Relaxed structures from a DFT study of a vacancy of Ga next to interstitial H in InGaAs2 (P-4m2); In and Ga in alternate (001) planes (the real alloy is mostly random)

They can include metastable forms, forms that only their symmetry keeps from distorting, and reference structures, such as a clean host or a free molecule. Many lattices were held, and may come from another functional. Learned potentials proposed many of the starting structures, and made any amorphous part.

A supercell with the defect (108 As, 53 Ga, 1 H and 54 In atoms, charge -2), relaxed in r2SCAN:
216
Lattice="12.459 -12.459 0 12.459 12.459 0 0 0 17.7673" pbc="T T T"
In 8.308 -4.15 0.004
In 12.46 -4.185 0.019
In 16.611 -4.185 0.019
In 4.157 -4.13 0.002
In 20.763 -4.15 0.004
In 12.457 -0.008 0.001
In 16.614 -0.007 0.001
In 12.455 8.329 0.002
In 12.44 -12.315 0.075
In 12.449 -8.417 0.096
In 4.171 0.144 0.076
In 4.162 4.042 0.096
As 8.31 -6.229 1.608
As 12.476 -6.248 1.617
As 16.595 -6.248 1.617
As 8.3 -2.069 1.609
As 12.459 -2.084 1.606
As 16.612 -2.084 1.606
As 20.771 -2.069 1.609
As 4.156 -2.048 1.588
As 8.335 2.083 1.604
As 12.468 2.077 1.602
As 16.603 2.077 1.602
As 20.735 2.083 1.603
As 8.302 6.23 1.608
As 12.458 6.236 1.602
As 16.613 6.236 1.602
As 12.456 10.411 1.588
As 12.61 -10.377 1.795
As 4 2.082 1.796
Ga 10.431 -10.36 2.846
Ga 6.18 2.099 2.846
Ga 14.535 10.275 2.926
Ga 10.401 -6.25 2.958
Ga 14.535 -6.304 3.05
Ga 6.214 -2.074 2.966
Ga 10.381 -2.083 2.96
Ga 14.536 -2.085 2.966
Ga 18.69 -2.083 2.96
Ga 10.393 2.075 2.954
Ga 14.536 2.063 2.958
Ga 18.678 2.075 2.955
Ga 6.21 6.208 2.958
Ga 10.378 6.222 2.956
Ga 14.535 6.19 2.956
Ga 18.692 6.222 2.955
Ga 10.398 10.385 2.966
H 2.075 0.934 3.556
As 14.536 -8.485 4.126
As 10.398 -8.32 4.306
As 6.235 -4.159 4.313
As 10.387 -4.159 4.312
As 14.535 -4.151 4.309
As 18.684 -4.159 4.312
As 6.245 0.027 4.278
As 10.387 -0.002 4.312
As 14.535 -0.005 4.314
As 18.683 -0.002 4.313
As 22.825 0.027 4.279
As 6.214 4.139 4.306
As 10.378 4.15 4.316
As 14.535 4.128 4.319
As 18.693 4.15 4.316
As 14.536 8.244 4.319
As 10.377 8.3 4.313
As 2.076 -0.271 4.467
In 12.577 -8.261 5.811
In 16.494 -8.261 5.812
In 8.336 -8.301 5.903
In 8.315 -4.151 5.921
In 12.468 -4.158 5.922
In 16.603 -4.158 5.922
In 20.756 -4.151 5.92
In 4.161 -4.15 5.921
In 4.225 0.019 5.945
In 8.297 0.005 5.906
In 12.459 -0.002 5.922
In 16.612 -0.002 5.922
In 20.774 0.005 5.906
In 24.846 0.019 5.945
In 8.276 4.158 5.903
In 12.452 4.156 5.921
In 16.618 4.156 5.922
In 12.451 8.309 5.921
As 12.463 -10.326 7.495
As 8.308 -6.23 7.531
As 12.457 -6.243 7.518
As 16.615 -6.243 7.518
As 4.166 -2.075 7.538
As 8.308 -2.07 7.53
As 12.459 -2.077 7.534
As 16.612 -2.077 7.534
As 20.763 -2.07 7.53
As 4.149 2.132 7.495
As 8.301 2.083 7.522
As 12.457 2.078 7.532
As 16.614 2.078 7.532
As 20.77 2.083 7.522
As 8.304 6.228 7.531
As 12.458 6.232 7.535
As 16.613 6.232 7.535
As 12.446 10.384 7.538
Ga 10.401 -10.374 8.863
Ga 6.236 -6.231 8.885
Ga 10.393 -6.233 8.876
Ga 14.536 -6.231 8.866
Ga 18.678 -6.233 8.876
Ga 2.077 -2.068 8.882
Ga 6.236 -2.085 8.894
Ga 10.383 -2.08 8.885
Ga 14.536 -2.083 8.886
Ga 18.688 -2.081 8.885
Ga 2.076 2.073 8.855
Ga 6.211 2.085 8.863
Ga 10.374 2.074 8.879
Ga 14.535 2.074 8.883
Ga 18.697 2.073 8.879
Ga 10.377 6.228 8.885
Ga 14.536 6.231 8.885
Ga 10.376 10.374 8.894
As 10.389 -8.307 10.237
As 14.536 -8.309 10.228
As 6.234 -4.159 10.25
As 10.387 -4.158 10.239
As 14.536 -4.16 10.238
As 18.684 -4.158 10.239
As 2.077 0.008 10.234
As 6.222 0.006 10.231
As 10.379 -0.001 10.237
As 14.535 -0.002 10.237
As 18.692 -0.001 10.237
As 22.85 0.006 10.231
As 18.692 4.15 10.237
As 6.223 4.152 10.237
As 10.379 4.15 10.237
As 14.535 4.152 10.237
As 10.378 8.3 10.25
As 14.536 8.311 10.236
In 8.313 -8.305 11.845
In 12.467 -8.31 11.849
In 16.604 -8.31 11.849
In 8.297 0.007 11.842
In 12.457 -0.001 11.846
In 16.614 -0.002 11.846
In 20.774 0.006 11.842
In 8.299 4.154 11.845
In 12.456 4.158 11.845
In 16.614 4.158 11.845
In 12.461 -12.444 11.852
In 8.315 -4.153 11.853
In 12.464 -4.164 11.852
In 16.608 -4.164 11.852
In 20.756 -4.154 11.853
In 4.15 -4.134 11.852
In 4.151 0.015 11.851
In 12.462 8.325 11.852
As 12.465 -10.377 13.467
As 8.312 -6.231 13.458
As 12.467 -6.236 13.465
As 16.604 -6.236 13.465
As 4.147 -2.062 13.462
As 8.305 -2.071 13.453
As 12.461 -2.08 13.454
As 16.61 -2.08 13.454
As 20.766 -2.071 13.453
As 4.147 2.082 13.468
As 8.303 2.079 13.455
As 12.46 2.079 13.452
As 16.611 2.079 13.452
As 20.767 2.079 13.454
As 8.3 6.228 13.458
As 12.46 6.238 13.451
As 16.61 6.238 13.451
As 12.466 10.396 13.462
Ga 10.382 -10.382 14.821
Ga 14.535 -6.267 14.845
Ga 6.231 -6.229 14.803
Ga 10.39 -6.246 14.82
Ga 6.228 -2.066 14.811
Ga 10.383 -2.083 14.807
Ga 14.535 -2.092 14.812
Ga 18.688 -2.084 14.807
Ga 22.843 -2.066 14.811
Ga 2.077 -2.039 14.84
Ga 6.229 2.076 14.822
Ga 10.38 2.072 14.805
Ga 14.535 2.072 14.807
Ga 18.69 2.072 14.804
Ga 6.222 6.213 14.82
Ga 10.381 6.23 14.804
Ga 14.535 6.237 14.809
Ga 2.076 2.078 14.852
As 10.408 -8.309 16.179
As 14.535 -8.318 16.221
As 6.231 -4.153 16.155
As 10.388 -4.157 16.162
As 14.536 -4.163 16.169
As 18.683 -4.158 16.162
As 2.076 0.013 16.217
As 6.213 -0.003 16.169
As 10.382 -0.005 16.157
As 14.535 -0.006 16.158
As 18.689 -0.005 16.157
As 22.858 -0.003 16.168
As 6.204 4.149 16.179
As 10.382 4.153 16.153
As 14.535 4.154 16.156
As 18.689 4.153 16.153
As 10.381 8.306 16.156
As 14.535 8.314 16.161
In 8.313 -8.306 17.759
In 8.297 0.011 17.763
In 20.774 0.011 17.762
In 8.298 4.152 17.76
In 12.455 4.157 17.764
In 16.616 4.157 17.764
